Relaxed point defects in Li3TaSe4 (C2/c)

Each is one defect in a periodic cell, named by the atoms that it adds and removes. Nearby atoms may have rearranged, and its site needn't be the most stable one. Unless it was free, the lattice is the bulk crystal's, which may come from another functional.

One Se vacancy (Li24Se31Ta8, charge +2), loosely relaxed in r2SCAN+rVV10:
63
Lattice="10.7449 0 -0.0032 0 10.7965 0 -5.0891 0 10.7727" pbc="T T T"
Li 8.102 3.92 1.216
Se 0.064 4.145 1.225
Li 2.733 9.373 1.241
Se 5.437 9.557 1.204
Ta 5.579 1.572 1.297
Se 5.41 4 1.291
Ta 0.268 6.934 1.293
Se 0.026 9.352 1.267
Li 8.086 9.402 1.34
Se 8.023 1.296 1.357
Li 0.12 1.404 1.384
Li 2.733 3.936 1.405
Se 8.224 6.643 1.411
Se 2.684 6.692 1.434
Li 5.477 6.86 1.366
Se 2.864 1.252 1.547
Se 5.327 1.256 3.886
Li 8.011 1.362 3.851
Se -0.058 6.621 3.864
Ta 8.013 6.919 3.859
Li 5.423 3.923 4
Se 5.588 6.669 4.004
Li 2.688 6.854 4.048
Li 0.089 9.329 4.01
Se 0.13 1.305 4.051
Ta 2.583 1.567 4.107
Li 0.058 3.95 4.143
Se 2.759 3.994 4.101
Li 5.432 9.35 4.076
Se 8.166 9.357 4.072
Se 8.09 4.101 4.243
Se 2.728 9.562 4.166
Se 2.925 1.255 6.603
Se -2.394 6.927 6.614
Li 0.408 1.359 6.722
Li 2.978 3.967 6.698
Ta -2.383 4.548 6.708
Se 2.894 6.801 6.655
Li 5.535 6.803 6.714
Ta 3.052 9.247 6.653
Li -2.348 9.5 6.724
Li 5.425 1.383 6.769
Se -0.01 3.971 6.814
Li 0.292 6.814 6.793
Se 5.503 9.504 6.767
Se 5.793 4.028 6.873
Se 0.334 9.542 6.884
Se -2.602 4.046 9.216
Se 2.77 9.544 9.237
Se 3.007 4.088 9.304
Li 2.941 6.863 9.307
Se -2.365 9.528 9.299
Li 0.136 3.95 9.437
Li 5.506 9.324 9.4
Li 2.892 1.422 9.471
Se 5.635 1.376 9.479
Ta 5.421 3.803 9.519
Se 5.619 6.596 9.549
Se 0.245 6.798 9.492
Ta 0.087 9.225 9.485
Se 0.175 1.251 9.566
Li -2.461 6.83 9.578
Li -2.459 1.359 9.73

One Se vacancy (Li24Se31Ta8, charge -2), loosely relaxed in r2SCAN+rVV10:
63
Lattice="10.7449 0 -0.0032 0 10.7965 0 -5.0891 0 10.7727" pbc="T T T"
Li -0.237 0.967 1.021
Ta 0.101 6.461 1.05
Se -0.002 9.204 1.196
Se 5.39 9.545 1.236
Se 5.347 3.903 1.346
Li 8.009 3.867 1.264
Li 5.462 6.748 1.331
Li 2.591 9.236 1.31
Se 2.682 1.223 1.433
Se 7.966 1.289 1.437
Se 0.062 3.91 1.392
Se 2.595 6.605 1.376
Li 8.161 9.453 1.368
Li 2.748 3.985 1.497
Se 8.213 6.604 1.503
Ta 5.276 1.44 1.624
Li 0.041 9.145 3.7
Se -0.038 6.675 3.833
Ta 3.255 1.377 3.852
Li 8.191 1.541 3.914
Se 5.603 6.714 3.945
Li 2.684 6.712 3.957
Li 5.398 9.279 3.967
Se 5.681 1.252 4.134
Se 2.648 3.761 4.139
Li 5.393 4.101 4.064
Ta 8.107 6.982 4.097
Se 8.196 9.414 4.094
Se 8.119 4.149 4.168
Li 0.026 4.222 4.222
Se 2.59 9.698 4.159
Se 2.866 1.247 6.543
Se 2.838 6.951 6.522
Se -2.344 1.383 6.59
Se -2.432 6.655 6.593
Li 5.532 6.758 6.578
Ta -2.369 3.812 6.675
Li -2.376 9.325 6.717
Se 5.515 9.504 6.727
Li 3.045 4.017 6.753
Se 0.104 4.135 6.839
Li 0.235 6.837 6.825
Ta 3.098 9.444 6.82
Li 5.516 1.47 6.942
Se 5.743 4.114 6.9
Se 0.297 9.589 6.879
Li 0.287 1.522 7.117
Li 2.913 6.788 9.177
Se -2.558 4.142 9.257
Se -2.446 9.474 9.338
Se 2.815 9.508 9.282
Li -2.458 1.439 9.359
Se 5.673 1.576 9.427
Se 3.011 4.159 9.383
Se 5.611 6.795 9.351
Ta -0.029 9.432 9.395
Li 0.151 4.072 9.491
Li -2.337 6.779 9.521
Se 0.288 6.939 9.511
Li 5.513 9.769 9.472
Li 3.078 1.484 9.602
Se 0.248 1.226 9.657
Ta 5.472 4.256 9.678

One Li vacancy (Li23Se32Ta8, charge -1), loosely relaxed in r2SCAN+rVV10:
63
Lattice="10.7449 0 -0.0032 0 10.7965 0 -5.0891 0 10.7727" pbc="T T T"
Li 8.147 3.927 1.244
Se 0.079 4.189 1.211
Se 5.46 9.538 1.202
Ta 5.583 1.595 1.304
Se 5.403 4.026 1.281
Li 5.541 6.857 1.339
Ta 0.23 6.965 1.264
Se 0.031 9.387 1.288
Li 2.727 9.372 1.253
Se 8.007 1.284 1.415
Li 2.712 3.891 1.374
Se 2.661 6.701 1.411
Li 8.126 9.354 1.366
Se 2.91 1.235 1.512
Se 8.254 6.655 1.513
Se 0.185 1.307 3.926
Se 5.326 1.263 3.882
Se -0.052 6.66 3.865
Li 8.055 1.46 4.01
Li 5.453 3.937 4.031
Se 5.561 6.709 3.965
Li 2.664 6.849 4.034
Li 0.09 9.344 3.971
Ta 2.576 1.565 4.063
Li 0.084 3.951 4.076
Se 2.786 4.005 4.093
Ta 8.001 6.984 4.097
Li 5.442 9.38 4.121
Se 8.161 9.413 4.095
Se 8.106 4.156 4.161
Se 2.744 9.549 4.171
Se 2.928 1.235 6.593
Li 0.257 1.434 6.609
Ta -2.35 3.801 6.645
Se -2.441 6.642 6.591
Se -2.492 1.378 6.674
Li 2.993 3.923 6.732
Se 2.874 6.802 6.667
Li 5.596 6.823 6.656
Li 0.206 6.851 6.738
Ta 3.052 9.238 6.659
Li -2.376 9.329 6.73
Li 5.561 1.477 6.799
Se 0.09 4.097 6.791
Se 5.485 9.488 6.815
Se 5.722 4.149 6.9
Se 0.339 9.54 6.891
Se -2.597 4.155 9.245
Se 2.773 9.554 9.24
Se 3.012 4.113 9.342
Se -2.369 9.495 9.342
Li 0.127 3.933 9.411
Li 2.931 6.856 9.397
Se 5.611 1.396 9.521
Li -2.473 1.477 9.466
Li 2.899 1.459 9.506
Ta 5.459 3.789 9.528
Se 5.576 6.661 9.546
Li -2.473 6.832 9.5
Se 0.255 6.786 9.471
Ta 0.064 9.228 9.484
Li 5.479 9.379 9.457
Se 0.184 1.249 9.564

One Ta vacancy (Li24Se32Ta7, charge -5), loosely relaxed in r2SCAN+rVV10:
63
Lattice="10.7449 0 -0.0032 0 10.7965 0 -5.0891 0 10.7727" pbc="T T T"
Se 0.095 9.332 1.217
Li 2.763 9.383 1.218
Se 5.471 9.541 1.197
Ta 5.565 1.553 1.273
Li 2.605 3.961 1.258
Se 5.356 3.969 1.283
Se 0.032 4.187 1.256
Se 8.004 1.33 1.441
Li 0.178 1.495 1.353
Li 8.138 4.131 1.393
Se 2.688 6.727 1.423
Ta 0.213 6.814 1.382
Se 8.233 6.78 1.447
Li 5.577 6.863 1.367
Li 8.169 9.404 1.387
Se 2.879 1.228 1.514
Se 5.322 1.23 3.855
Se 0.214 1.298 3.935
Se -0.016 6.714 3.91
Se 8.159 9.258 3.927
Li -0.013 9.425 3.867
Se 8.161 4.188 3.995
Se 5.452 6.714 3.99
Ta 2.663 1.589 4.11
Se 2.821 3.984 4.069
Li 5.595 3.982 4.09
Li 2.63 6.82 4.053
Li 8.104 1.442 4.165
Ta 7.911 6.669 4.169
Li 5.591 9.382 4.172
Se 2.734 9.514 4.167
Li 0.015 3.994 4.383
Li -2.437 9.497 6.431
Se -2.529 1.179 6.584
Se 2.964 1.218 6.577
Li -0.117 1.667 6.608
Se -2.482 6.82 6.601
Se 2.857 6.788 6.688
Li 5.607 6.781 6.712
Ta 3.006 9.207 6.654
Li 5.774 1.404 6.841
Se 0.31 4.097 6.837
Se 5.442 4.084 6.837
Li 0.152 6.556 6.822
Se 5.452 9.445 6.84
Se 0.35 9.53 6.908
Li 2.779 3.954 7.055
Li -2.509 1.563 8.982
Ta 5.647 3.88 9.257
Li 0.166 3.967 9.27
Se -2.358 9.452 9.333
Se 2.782 9.549 9.258
Se -2.598 4.115 9.423
Li -2.455 6.729 9.421
Ta 0.054 9.224 9.44
Li 5.503 9.358 9.426
Se 5.62 1.415 9.528
Li 2.924 1.506 9.532
Li 2.954 6.748 9.485
Se 0.277 6.791 9.534
Se 0.173 1.224 9.564
Se 3.081 4.096 9.583
Se 5.596 6.652 9.554

One Ta vacancy (Li24Se32Ta7, charge -4, atomic moments summing to 0.6 μB), loosely relaxed in r2SCAN+rVV10:
63
Lattice="10.7449 0 -0.0032 0 10.7965 0 -5.0891 0 10.7727" pbc="T T T"
Se 0.083 9.341 1.22
Li 2.728 9.386 1.212
Se 5.454 9.55 1.196
Li 0.179 1.485 1.324
Ta 5.569 1.574 1.278
Li 2.583 3.953 1.264
Se 5.344 3.987 1.288
Se 0 4.2 1.26
Se 8.005 1.342 1.424
Li 8.106 4.15 1.378
Se 2.686 6.719 1.417
Ta 0.226 6.822 1.381
Li 5.584 6.863 1.372
Li 8.164 9.445 1.436
Se 2.881 1.231 1.516
Se 8.228 6.82 1.477
Se 5.32 1.24 3.86
Se 0.217 1.293 3.921
Se -0.014 6.711 3.918
Li -0.012 9.406 3.861
Se 8.15 4.193 4.006
Se 5.466 6.708 3.989
Se 8.162 9.327 4.006
Li 8.105 1.357 4.105
Ta 2.653 1.582 4.105
Se 2.801 3.985 4.092
Li 5.579 3.98 4.077
Li 2.645 6.827 4.054
Li 5.587 9.378 4.148
Ta 7.924 6.657 4.173
Se 2.736 9.517 4.174
Li 0.04 3.977 4.328
Li -2.375 9.47 6.547
Se 2.967 1.201 6.578
Se -2.433 1.346 6.575
Li 0.107 1.491 6.61
Se -2.491 6.81 6.609
Se 2.838 6.777 6.697
Li 5.618 6.774 6.709
Ta 3.023 9.204 6.658
Li 5.784 1.439 6.836
Se 0.173 4.007 6.842
Se 5.456 4.092 6.833
Li 0.1 6.537 6.809
Se 5.473 9.462 6.821
Se 0.364 9.522 6.906
Li 2.775 3.916 6.972
Li -2.516 1.522 9.059
Ta 5.647 3.895 9.252
Li 0.193 3.953 9.316
Se -2.355 9.475 9.314
Se 2.777 9.559 9.252
Se -2.618 4.102 9.419
Li -2.491 6.731 9.386
Li 5.5 9.368 9.425
Se 5.603 1.416 9.51
Li 2.918 1.524 9.522
Se 3.049 4.123 9.535
Se 0.26 6.795 9.525
Li 2.947 6.768 9.483
Ta 0.066 9.227 9.458
Se 0.177 1.231 9.572
Se 5.581 6.653 9.557

One interstitial Se atom (Li24Se33Ta8, charge -2), loosely relaxed in r2SCAN+rVV10:
65
Lattice="10.7449 0 -0.0032 0 10.7965 0 -5.0891 0 10.7727" pbc="T T T"
Se 8.057 0.505 0.488
Li 8.1 4.231 1.014
Se 5.41 3.911 1.15
Li 2.792 3.976 1.227
Se 0.119 4.144 1.193
Se 5.391 9.487 1.182
Ta 5.774 1.439 1.264
Li 0.333 1.484 1.321
Ta 0.145 6.968 1.256
Li 2.754 9.321 1.251
Se 0.09 9.39 1.294
Se 2.619 6.678 1.43
Li 5.512 6.711 1.372
Se 2.993 1.249 1.462
Se 8.267 6.655 1.538
Li 8.136 9.115 1.719
Se 8.125 2.041 2.275
Se 5.302 1.183 3.84
Li 5.39 3.974 3.824
Se 0.252 1.243 3.931
Se -0.023 6.6 3.889
Ta 2.672 1.587 4.009
Se 2.787 4.007 4.027
Se 5.6 6.622 3.98
Li 2.831 6.824 4.014
Li -0.024 9.315 4.049
Li 0.085 3.926 4.073
Se 8.013 4.068 4.132
Li 5.535 9.237 4.116
Se 2.71 9.491 4.099
Se 8.157 9.234 4.184
Li 7.859 0.838 4.439
Ta 8.108 6.57 4.352
Se 2.977 1.23 6.506
Li 0.098 1.451 6.616
Ta -2.309 4.285 6.57
Se 2.846 6.743 6.62
Li 5.495 6.808 6.588
Ta 3.015 9.172 6.564
Li 5.693 1.48 6.741
Se -2.482 1.583 6.714
Li 3.028 3.958 6.673
Se 0.146 4.153 6.732
Li 0.186 6.838 6.738
Li -2.37 9.76 6.689
Se 0.321 9.53 6.84
Se 5.443 9.464 6.791
Se 5.696 4.165 6.885
Se -2.511 6.834 6.855
Li 2.742 1.537 8.996
Se 2.706 9.386 9.123
Li -2.421 1.475 9.25
Li 0.086 3.915 9.347
Se 3.059 4.058 9.282
Se -2.586 4.16 9.283
Se -2.418 9.478 9.323
Ta 0.009 9.236 9.435
Li 5.466 9.305 9.404
Se 0.152 1.213 9.488
Se 5.666 1.378 9.456
Ta 5.565 3.789 9.455
Li 2.872 6.742 9.467
Se 0.212 6.79 9.476
Se 5.54 6.647 9.551
Li -2.477 6.794 9.587

One interstitial Li atom (Li25Se32Ta8, charge +1), loosely relaxed in r2SCAN+rVV10:
65
Lattice="10.7449 0 -0.0032 0 10.7965 0 -5.0891 0 10.7727" pbc="T T T"
Li 1.443 0.044 0.066
Se 0.087 4.185 1.198
Se 5.509 9.534 1.223
Ta 5.566 1.582 1.29
Se 5.392 4 1.305
Li 8.111 3.981 1.328
Se 0.016 9.314 1.29
Se 8.002 1.296 1.427
Li 2.709 3.888 1.368
Se 2.69 6.65 1.443
Ta 0.277 6.843 1.436
Li 5.574 6.825 1.369
Li 8.125 9.325 1.437
Li -0.22 1.682 1.477
Se 8.245 6.644 1.536
Li 2.966 9.207 1.494
Se 2.908 1.23 1.567
Se 5.31 1.259 3.885
Se -0.026 6.653 3.931
Se 0.197 1.285 3.975
Li 8.02 1.46 4.033
Li 5.472 3.936 4.024
Se 5.517 6.715 3.997
Li 0.087 9.383 4
Li 0.075 3.93 4.109
Se 2.786 4.001 4.105
Li 2.671 6.828 4.079
Ta 7.929 6.943 4.079
Se 8.17 9.374 4.124
Ta 2.635 1.579 4.191
Se 8.129 4.185 4.17
Li 5.468 9.387 4.168
Se 2.741 9.543 4.201
Se 2.905 1.235 6.645
Se -2.519 1.44 6.625
Se -2.473 6.627 6.603
Li 0.184 1.404 6.65
Ta -2.27 3.89 6.694
Li 2.99 3.945 6.73
Se 2.873 6.773 6.714
Li 5.594 6.854 6.704
Ta 3.022 9.195 6.672
Li -2.417 9.355 6.748
Li 5.568 1.409 6.807
Se 0.143 4.081 6.801
Li 0.176 6.852 6.788
Se 5.463 9.502 6.845
Se 5.679 4.139 6.874
Se 0.339 9.523 6.923
Li -2.351 1.642 9.132
Se -2.575 4.178 9.246
Se 2.764 9.548 9.277
Li 0.118 3.945 9.438
Ta 5.376 3.957 9.378
Se 2.965 4.088 9.363
Li 2.937 6.851 9.441
Li 5.306 9.169 9.392
Se -2.344 9.449 9.369
Li 2.901 1.413 9.523
Se 5.636 1.473 9.537
Li -2.491 6.826 9.486
Se 0.261 6.769 9.503
Ta 0.123 9.188 9.508
Se 0.182 1.239 9.586
Se 5.577 6.603 9.604

One interstitial Ta atom (Li24Se32Ta9, charge +5), loosely relaxed in r2SCAN+rVV10:
65
Lattice="10.7449 0 -0.0032 0 10.7965 0 -5.0891 0 10.7727" pbc="T T T"
Li 2.576 3.627 0.835
Li 5.828 6.882 0.964
Se 5.34 3.974 1.226
Se 0.15 4.182 1.241
Ta -0.113 6.875 1.16
Se 5.472 9.358 1.206
Li 2.757 9.49 1.24
Ta 5.56 0.966 1.283
Li 8.283 3.955 1.329
Se 0.111 9.299 1.327
Li 0.115 1.348 1.367
Se 7.96 1.362 1.43
Se 2.635 6.761 1.436
Li 8.222 9.49 1.412
Se 2.912 1.262 1.536
Se 8.206 6.628 1.51
Ta 4.105 5.344 2.694
Se 5.298 1.248 3.85
Se 0.014 6.647 3.881
Se 5.573 6.769 3.941
Li 8.117 1.338 4.015
Se 0.243 1.374 3.954
Li -0.014 9.498 3.968
Ta 2.647 0.982 4.101
Li -0.063 3.974 4.059
Se 8.063 4.185 4.135
Se 8.095 9.302 4.057
Li 5.442 9.483 4.147
Se 2.866 3.968 4.157
Ta 8.333 6.878 4.216
Se 2.725 9.37 4.177
Li 2.399 6.893 4.423
Li 5.648 3.601 4.537
Se 2.934 1.295 6.568
Se -2.508 1.417 6.622
Li 0.203 1.514 6.629
Se -2.53 6.652 6.632
Ta -2.326 3.829 6.663
Se 0.106 4.132 6.719
Li 5.433 6.841 6.734
Li -2.445 9.439 6.691
Li 0.172 6.853 6.766
Se 2.832 6.936 6.803
Se 5.516 9.502 6.806
Se 0.319 9.615 6.802
Li 5.582 1.446 6.876
Li 2.969 4.189 6.858
Se 5.696 4.179 6.935
Ta 3.109 9.386 6.916
Se -2.59 4.186 9.212
Ta 0.011 9.382 9.234
Li -2.466 1.457 9.278
Li 0.142 4.189 9.305
Se 3.008 4.135 9.448
Li -2.335 6.853 9.414
Se 0.266 6.931 9.36
Li 2.937 6.866 9.386
Se -2.398 9.518 9.353
Se 2.791 9.612 9.356
Se 5.62 1.416 9.535
Li 2.904 1.515 9.534
Ta 5.441 3.828 9.482
Se 5.635 6.659 9.518
Li 5.562 9.445 9.473
Se 0.183 1.298 9.594

Se in place of one Li atom (Li23Se33Ta8, charge +1), loosely relaxed in r2SCAN+rVV10:
64
Lattice="10.7449 0 -0.0032 0 10.7965 0 -5.0891 0 10.7727" pbc="T T T"
Se 0.431 4.158 1.101
Se 7.779 0.937 1.239
Ta 5.425 1.504 1.166
Li 2.698 9.304 1.164
Se 5.341 9.475 1.193
Se 5.497 3.958 1.277
Li 5.395 6.776 1.322
Li 8.066 9.149 1.34
Se 0.021 9.471 1.308
Li 8.11 3.808 1.358
Li 2.95 3.93 1.415
Se 2.604 6.697 1.399
Ta 0.15 7.084 1.354
Se 2.83 1.195 1.527
Se 8.296 6.552 1.52
Se -0.433 2.067 1.96
Se 5.528 1.243 3.915
Li 8.233 1.476 3.95
Se -0.022 6.683 3.897
Se 5.565 6.707 3.945
Ta 3.07 1.599 4.038
Li 5.559 4.006 3.986
Li 2.745 6.885 3.996
Li 0.108 9.338 4.036
Se 0.383 1.418 4.075
Se 2.911 4.021 4.072
Ta 7.996 6.969 4.104
Li 5.454 9.327 4.14
Se 8.176 9.394 4.069
Se 8.177 4.172 4.16
Se 2.763 9.577 4.154
Li 0.129 4.082 4.263
Se 2.793 1.234 6.542
Se -2.531 1.414 6.615
Se -2.471 6.62 6.592
Li 5.566 6.868 6.649
Ta 3.005 9.208 6.639
Ta -2.282 3.838 6.668
Se 2.86 6.783 6.652
Li -2.431 9.338 6.708
Li 5.489 1.454 6.789
Li 2.98 3.932 6.754
Se 0.152 4.087 6.834
Se 5.697 4.153 6.804
Li 0.179 6.864 6.76
Se 5.438 9.526 6.824
Li 0.089 1.436 6.863
Se 0.301 9.526 6.865
Se -2.564 4.149 9.203
Se 2.708 9.554 9.231
Li -2.53 1.456 9.31
Ta 5.476 3.801 9.288
Se -2.399 9.48 9.3
Li 2.86 1.431 9.425
Li 0.168 3.978 9.447
Se 3.041 4.075 9.417
Li 2.916 6.845 9.378
Li 5.486 9.373 9.438
Se 0.087 1.246 9.488
Se 5.607 1.412 9.455
Li -2.507 6.846 9.508
Se 0.234 6.756 9.465
Ta 0.043 9.169 9.473
Se 5.56 6.602 9.631

Se in place of one Li atom (Li23Se33Ta8, charge +3), relaxed in r2SCAN+rVV10:
64
Lattice="10.7449 0 -0.0032 0 10.7965 0 -5.0891 0 10.7727" pbc="T T T"
Ta 5.589 1.532 1.168
Se 0.168 4.162 1.174
Ta 0.238 6.995 1.23
Li 2.747 9.365 1.242
Se 5.444 9.562 1.213
Li 0.135 1.402 1.324
Li 8.103 3.944 1.255
Se 5.427 3.98 1.312
Li 5.542 6.817 1.331
Se 0.038 9.409 1.305
Se 8.016 1.289 1.4
Li 2.791 3.952 1.435
Se 2.666 6.72 1.422
Li 8.104 9.319 1.358
Se 2.901 1.254 1.518
Se 8.296 6.626 1.508
Se 5.404 1.31 3.899
Li 5.349 3.969 3.876
Se -0.041 6.681 3.868
Li 8.111 1.334 4.027
Se 0.203 1.407 3.977
Se 5.595 6.588 3.961
Li 2.712 6.847 4.016
Li 5.353 9.313 4.021
Ta 2.911 1.455 4.124
Se 2.692 3.967 4.116
Ta 8.017 6.997 4.08
Li -0.01 9.282 4.09
Se 8.122 9.405 4.099
Se -0.034 3.883 4.167
Se 8.187 4.105 4.198
Se 2.583 9.623 4.186
Se 2.93 1.272 6.627
Se 0.001 4.115 6.578
Se -2.46 6.613 6.582
Se 2.874 6.824 6.646
Li 5.605 6.922 6.619
Se -2.529 1.414 6.714
Li 0.207 1.388 6.688
Li 5.569 1.393 6.736
Li 2.851 3.99 6.72
Ta 3.02 9.242 6.733
Se 5.455 9.525 6.726
Se 5.601 4.16 6.821
Li 0.199 6.93 6.756
Li -2.436 9.316 6.759
Ta -2.671 3.819 6.909
Se 0.325 9.569 6.906
Se 3.021 4.123 9.343
Se -2.434 4.154 9.333
Se 2.786 9.543 9.273
Li 2.962 6.886 9.411
Li 5.545 9.406 9.386
Se -2.343 9.507 9.354
Se 0.23 1.293 9.495
Li -2.42 1.387 9.476
Li 2.962 1.417 9.514
Se 5.65 1.456 9.468
Ta 5.433 3.875 9.468
Se 5.632 6.628 9.514
Se 0.27 6.781 9.454
Li -2.422 6.892 9.504
Ta 0.088 9.201 9.478
Li 0.352 3.973 9.573

Se in place of one Li atom (Li23Se33Ta8, charge -1), relaxed in r2SCAN+rVV10:
64
Lattice="10.7449 0 -0.0032 0 10.7965 0 -5.0891 0 10.7727" pbc="T T T"
Se 5.471 9.538 1.218
Se 5.396 4.01 1.334
Li 8.128 3.977 1.317
Ta 0.285 6.944 1.294
Li 2.704 9.346 1.286
Se 0.001 9.372 1.336
Se 8.043 1.291 1.429
Ta 5.628 1.59 1.361
Se 0.039 4.302 1.377
Se 2.716 6.719 1.449
Li 5.578 6.866 1.388
Li 8.118 9.354 1.4
Li 2.694 3.932 1.459
Se 8.247 6.687 1.548
Se 3.019 1.151 1.653
Se 5.373 1.255 3.924
Se -0.045 6.685 3.924
Se 0.18 1.318 3.964
Li 8.116 1.465 4.025
Se 5.571 6.692 3.995
Li 0.086 9.349 4.029
Ta 2.565 1.568 4.11
Li 5.455 3.959 4.081
Li 2.663 6.84 4.083
Ta 8.019 7.006 4.106
Li 5.417 9.344 4.122
Se 8.146 9.43 4.132
Li 0.104 3.98 4.155
Se 2.805 3.999 4.158
Se 8.11 4.157 4.195
Se 2.734 9.529 4.217
Li 5.735 1.525 6.393
Se 2.944 1.184 6.598
Li 0.265 1.436 6.648
Se -2.435 6.652 6.609
Se -2.45 1.384 6.673
Ta -2.373 3.835 6.675
Se 2.844 6.744 6.71
Li 5.576 6.76 6.651
Ta 3.059 9.173 6.702
Li 2.964 3.92 6.837
Li 0.199 6.829 6.755
Li -2.364 9.324 6.762
Se 5.485 9.375 6.817
Se 0.089 4.09 6.855
Se 5.738 4.153 6.941
Se 0.333 9.534 6.928
Se 5.007 1.327 8.774
Li -2.376 1.474 9.288
Se -2.578 4.148 9.284
Se 2.74 9.485 9.28
Se -2.389 9.496 9.371
Li 0.244 3.932 9.461
Se 3.047 4.137 9.47
Li -2.472 6.839 9.505
Se 0.218 6.773 9.515
Li 2.911 6.794 9.455
Ta 0.058 9.199 9.5
Li 5.479 9.296 9.483
Se 0.15 1.247 9.62
Li 2.658 1.479 9.602
Ta 5.528 3.746 9.631
Se 5.602 6.584 9.591
Se -4.497 1.584 10.757

Se in place of one Li atom (Li23Se33Ta8, charge -3), relaxed in r2SCAN+rVV10:
64
Lattice="10.7449 0 -0.0032 0 10.7965 0 -5.0891 0 10.7727" pbc="T T T"
Se 0.061 0.108 0.223
Ta 0.231 6.448 1.184
Li 2.555 9.36 1.178
Se 5.473 9.539 1.232
Ta 5.543 1.632 1.275
Se 5.401 4.05 1.309
Li 8.099 3.95 1.3
Li 5.553 6.833 1.343
Se 0.056 3.884 1.35
Li 2.72 3.935 1.415
Se 2.705 6.567 1.382
Li 8.336 9.434 1.359
Se 7.958 1.321 1.539
Se 8.221 6.614 1.518
Se 2.95 1.273 1.568
Se 0.098 8.957 1.826
Se 5.332 1.271 3.914
Se -0.072 6.531 3.933
Se 0.212 1.268 3.97
Se 5.579 6.704 3.956
Li 2.626 6.841 3.998
Li 8.114 1.435 4.094
Ta 2.606 1.576 4.109
Li 5.44 3.962 4.106
Ta 8.06 6.943 4.104
Li 5.45 9.367 4.075
Se 8.128 9.383 4.118
Se 2.758 9.556 4.149
Li 0.059 3.918 4.154
Se 2.78 4.009 4.16
Se 8.075 4.127 4.196
Li 0.043 9.337 4.276
Se 2.922 1.268 6.624
Li 0.273 1.464 6.623
Li 5.602 1.511 6.609
Se -2.42 6.687 6.616
Li 5.621 6.865 6.587
Ta 3.024 9.277 6.622
Se -2.454 1.421 6.71
Ta -2.39 3.849 6.701
Li 0.222 6.834 6.692
Se 2.89 6.838 6.656
Li -2.397 9.367 6.709
Se 5.481 9.549 6.714
Li 3.058 3.947 6.816
Se 0.084 4.116 6.826
Se 5.734 4.265 6.889
Se 0.339 9.558 6.889
Se 5.594 1.85 9.125
Li 5.366 9.41 9.177
Se 2.756 9.59 9.232
Se -2.542 4.231 9.284
Se -2.303 9.506 9.29
Li 0.123 3.99 9.434
Se 2.979 4.273 9.42
Li 2.938 6.893 9.428
Se 0.285 6.818 9.47
Li -2.397 6.857 9.51
Se 5.62 6.926 9.473
Ta 0.119 9.244 9.536
Se 0.206 1.288 9.561
Li -2.638 1.43 9.583
Ta 5.456 4.358 9.648
Li 3.095 1.5 9.674

Se in place of one Li atom (Li23Se33Ta8, charge +2, atomic moments summing to 0.7 μB), loosely relaxed in r2SCAN+rVV10:
64
Lattice="10.7449 0 -0.0032 0 10.7965 0 -5.0891 0 10.7727" pbc="T T T"
Se 0.255 4.038 1.098
Ta 5.421 1.56 1.178
Se 5.462 9.545 1.197
Li 8.154 3.934 1.309
Se 5.479 3.992 1.288
Li 5.448 6.812 1.342
Li 2.789 9.269 1.271
Se 0.064 9.476 1.286
Se 7.87 1.055 1.382
Li 2.875 3.94 1.378
Se 2.576 6.649 1.409
Ta 0.145 7.107 1.376
Li 8.122 9.218 1.385
Se 2.886 1.182 1.522
Se 8.294 6.598 1.52
Se -0.161 1.771 1.659
Se 5.483 1.281 3.918
Se 0.258 1.441 3.942
Se -0.031 6.694 3.896
Se 5.557 6.711 3.945
Li 8.207 1.424 4.036
Li 5.527 4.031 3.985
Li 2.725 6.875 4.002
Ta 3.031 1.591 4.09
Se 2.85 4.009 4.056
Se 8.183 4.149 4.138
Ta 7.985 6.962 4.116
Li 5.438 9.336 4.113
Li 0.082 9.364 4.051
Se 8.162 9.382 4.107
Se 2.732 9.595 4.15
Li 0.103 4.097 4.235
Se 2.752 1.232 6.547
Se -2.532 1.409 6.648
Se -2.483 6.6 6.604
Li 5.554 6.872 6.631
Ta 3.006 9.202 6.649
Li 5.481 1.432 6.722
Ta -2.27 3.84 6.661
Li 2.952 3.947 6.73
Se 2.855 6.784 6.653
Se 0.154 4.067 6.822
Se 5.679 4.143 6.761
Li 0.172 6.86 6.774
Li -2.425 9.335 6.75
Se 5.435 9.526 6.8
Li 0.066 1.419 6.91
Se 0.298 9.528 6.88
Ta 5.44 3.803 9.215
Se -2.599 4.143 9.209
Se 2.737 9.559 9.227
Li -2.505 1.452 9.335
Se 5.617 1.392 9.39
Li 0.145 4.005 9.446
Se 3.009 4.059 9.377
Li 2.913 6.858 9.383
Li 5.492 9.345 9.406
Se -2.372 9.49 9.364
Se 0.15 1.26 9.514
Li 2.916 1.413 9.519
Li -2.503 6.841 9.521
Se 0.235 6.771 9.492
Ta 0.066 9.183 9.469
Se 5.554 6.556 9.671
